Relaxed surfaces of Cs2PtI6O18 (R-3)

Miller indices refer to the conventional cell with roughly a = 11.5 Å, c = 11.3 Å. A slab's termination, or an adsorbate's site, needn't be the most stable one. Unless it was free, the lattice is the bulk crystal's, which may come from another functional.

A (10-11) slab (2 Cs, 6 I, 18 O and 1 Pt atoms), relaxed in r2SCAN with the first 7 atoms held:
27
Lattice="7.7954 0 0 -0.9579 7.7363 0 0 0 22.5227" pbc="T T F"
I 2.112 7.288 10.023
O 3.979 1.049 10.453
O 6.23 7.033 10.871
Pt 4.922 5.569 11.261
O 3.614 4.104 11.651
O 6.822 2.352 12.07
I -0.064 3.849 12.499
O 7.062 3.129 7.955
O 6.144 7.481 8.179
O 1.951 7.456 8.267
I 6.937 4.823 8.523
Cs 2.878 3.131 8.57
O 0.59 4.969 9.57
I 7.025 0.748 9.655
O 5.663 4.379 9.836
O 3.626 6.139 9.845
O 0.937 1.219 9.918
O 2.069 2.182 12.605
O 6.218 4.999 12.677
O 4.18 6.758 12.687
I 3.776 2.653 12.868
O 1.458 6.169 12.952
Cs 0.128 0.27 13.953
I 2.906 6.315 14
O 0.097 3.681 14.255
O 3.699 3.656 14.344
O 3.739 0.272 14.567

A (10-11) slab with CO added as an adsorbate (1 C, 2 Cs, 6 I, 19 O and 1 Pt atoms), relaxed in r2SCAN with the first 14 atoms held:
29
Lattice="7.7954 0 0 -0.9579 7.7363 0 0 0 22.5227" pbc="T T F"
O 7.062 3.129 6.705
O 6.144 7.481 6.929
O 1.951 7.456 7.017
Cs 2.878 3.131 7.32
I 6.937 4.823 7.273
O 0.59 4.969 8.32
I 7.025 0.748 8.405
O 5.663 4.379 8.586
O 3.626 6.139 8.595
O 0.937 1.219 8.668
I 2.112 7.288 8.773
O 3.979 1.049 9.203
O 6.23 7.033 9.621
Pt 4.922 5.569 10.011
O 3.627 4.052 10.278
O 6.685 2.297 10.77
O 2.01 2.189 11.299
I -0.146 3.746 11.268
O 6.195 4.969 11.439
O 4.151 6.75 11.432
I 3.719 2.66 11.559
O 1.458 6.015 11.777
Cs 0.123 0.205 12.696
I 2.91 6.315 12.784
O -0.047 3.495 13.02
O 3.621 3.738 12.99
O 3.638 0.297 13.241
O 5.749 5.382 14.84
C 5.843 4.311 15.186

A (10-11) slab with CO added as an adsorbate (1 C, 2 Cs, 6 I, 19 O and 1 Pt atoms), relaxed in r2SCAN with the first 14 atoms held:
29
Lattice="7.7954 0 0 -0.9579 7.7363 0 0 0 22.5227" pbc="T T F"
O 7.062 3.129 6.705
O 6.144 7.481 6.929
O 1.951 7.456 7.017
Cs 2.878 3.131 7.32
I 6.937 4.823 7.273
O 0.59 4.969 8.32
I 7.025 0.748 8.405
O 5.663 4.379 8.586
O 3.626 6.139 8.595
O 0.937 1.219 8.668
I 2.112 7.288 8.773
O 3.979 1.049 9.203
O 6.23 7.033 9.621
Pt 4.922 5.569 10.011
O 3.61 4.059 10.319
O 6.686 2.174 10.873
I -0.136 3.719 11.217
O 2.02 2.186 11.418
O 4.125 6.768 11.407
O 6.151 4.92 11.47
I 3.746 2.651 11.568
O 1.483 5.967 12.032
Cs 0.116 0.116 12.617
I 3.025 6.327 12.868
O 3.707 3.699 13.034
O 3.758 0.307 13.332
O 6.242 2.827 14.422
C 6.014 3.961 14.501
O 5.826 5.102 14.63

A (10-11) slab with H2O added as an adsorbate (2 Cs, 2 H, 6 I, 19 O and 1 Pt atoms), relaxed in r2SCAN with the first 14 atoms held:
30
Lattice="7.7954 0 0 -0.9579 7.7363 0 0 0 22.5227" pbc="T T F"
O 7.062 3.129 6.705
O 6.144 7.481 6.929
O 1.951 7.456 7.017
Cs 2.878 3.131 7.32
I 6.937 4.823 7.273
O 0.59 4.969 8.32
I 7.025 0.748 8.405
O 5.663 4.379 8.586
O 3.626 6.139 8.595
O 0.937 1.219 8.668
I 2.112 7.288 8.773
O 3.979 1.049 9.203
O 6.23 7.033 9.621
Pt 4.922 5.569 10.011
O 3.627 4.056 10.297
O 6.704 2.288 10.82
I -0.131 3.756 11.233
O 1.974 2.208 11.266
O 6.21 4.965 11.432
O 4.163 6.763 11.424
I 3.691 2.646 11.563
O 1.491 5.997 11.633
Cs 0.178 0.153 12.679
I 2.869 6.32 12.739
O -0.004 3.551 13.006
O 3.579 3.679 13.022
O 3.559 0.306 13.164
H 0.58 4.792 13.914
O 0.928 5.574 14.429
H 1.239 5.206 15.262

A (10-11) slab (2 Cs, 6 I, 18 O and 1 Pt atoms), relaxed in r2SCAN with the first 14 atoms held:
27
Lattice="7.7954 0 0 -0.9579 7.7363 0 0 0 22.5227" pbc="T T F"
O 7.062 3.129 6.705
O 6.144 7.481 6.929
O 1.951 7.456 7.017
Cs 2.878 3.131 7.32
I 6.937 4.823 7.273
O 0.59 4.969 8.32
I 7.025 0.748 8.405
O 5.663 4.379 8.586
O 3.626 6.139 8.595
O 0.937 1.219 8.668
I 2.112 7.288 8.773
O 3.979 1.049 9.203
O 6.23 7.033 9.621
Pt 4.922 5.569 10.011
O 3.63 4.05 10.274
O 6.68 2.293 10.774
O 2.013 2.18 11.285
I -0.147 3.744 11.267
O 6.195 4.97 11.438
O 4.158 6.742 11.447
I 3.719 2.659 11.556
O 1.46 6.004 11.747
Cs 0.141 0.203 12.666
I 2.898 6.295 12.777
O -0.04 3.495 13.016
O 3.606 3.741 12.983
O 3.618 0.274 13.245

A (10-11) slab (2 Cs, 6 I, 18 O and 1 Pt atoms), relaxed in HSE06+D4 with the first 14 atoms held:
27
Lattice="7.7954 0 0 -0.9579 7.7363 0 0 0 22.5227" pbc="T T F"
O 7.062 3.129 6.705
O 6.144 7.481 6.929
O 1.951 7.456 7.017
Cs 2.878 3.131 7.32
I 6.937 4.823 7.273
O 0.59 4.969 8.32
I 7.025 0.748 8.405
O 5.663 4.379 8.586
O 3.626 6.139 8.595
O 0.937 1.219 8.668
I 2.112 7.288 8.773
O 3.979 1.049 9.203
O 6.23 7.033 9.621
Pt 4.922 5.569 10.011
O 3.645 4.058 10.252
O 6.682 2.318 10.74
I -0.161 3.756 11.246
O 2 2.234 11.264
O 6.196 4.971 11.413
O 4.152 6.733 11.421
I 3.699 2.69 11.529
O 1.478 6.003 11.719
Cs 0.146 0.228 12.627
I 2.901 6.315 12.739
O 3.599 3.782 12.934
O -0.055 3.493 12.983
O 3.609 0.286 13.181

A (10-11) slab with H2O added as an adsorbate (2 Cs, 2 H, 6 I, 19 O and 1 Pt atoms), relaxed in HSE06+D4 with the first 14 atoms held:
30
Lattice="7.7954 0 0 -0.9579 7.7363 0 0 0 22.5227" pbc="T T F"
O 7.062 3.129 6.705
O 6.144 7.481 6.929
O 1.951 7.456 7.017
Cs 2.878 3.131 7.32
I 6.937 4.823 7.273
O 0.59 4.969 8.32
I 7.025 0.748 8.405
O 5.663 4.379 8.586
O 3.626 6.139 8.595
O 0.937 1.219 8.668
I 2.112 7.288 8.773
O 3.979 1.049 9.203
O 6.23 7.033 9.621
Pt 4.922 5.569 10.011
O 3.65 4.058 10.279
O 6.709 2.313 10.797
O 1.964 2.263 11.247
I -0.139 3.773 11.208
O 6.217 4.97 11.4
O 4.171 6.743 11.42
I 3.674 2.671 11.535
O 1.516 5.997 11.581
Cs 0.188 0.178 12.637
I 2.862 6.334 12.699
O -0.005 3.572 12.969
O 3.585 3.71 12.975
O 3.542 0.311 13.097
H 0.576 4.801 13.872
O 0.933 5.587 14.37
H 1.226 5.242 15.214
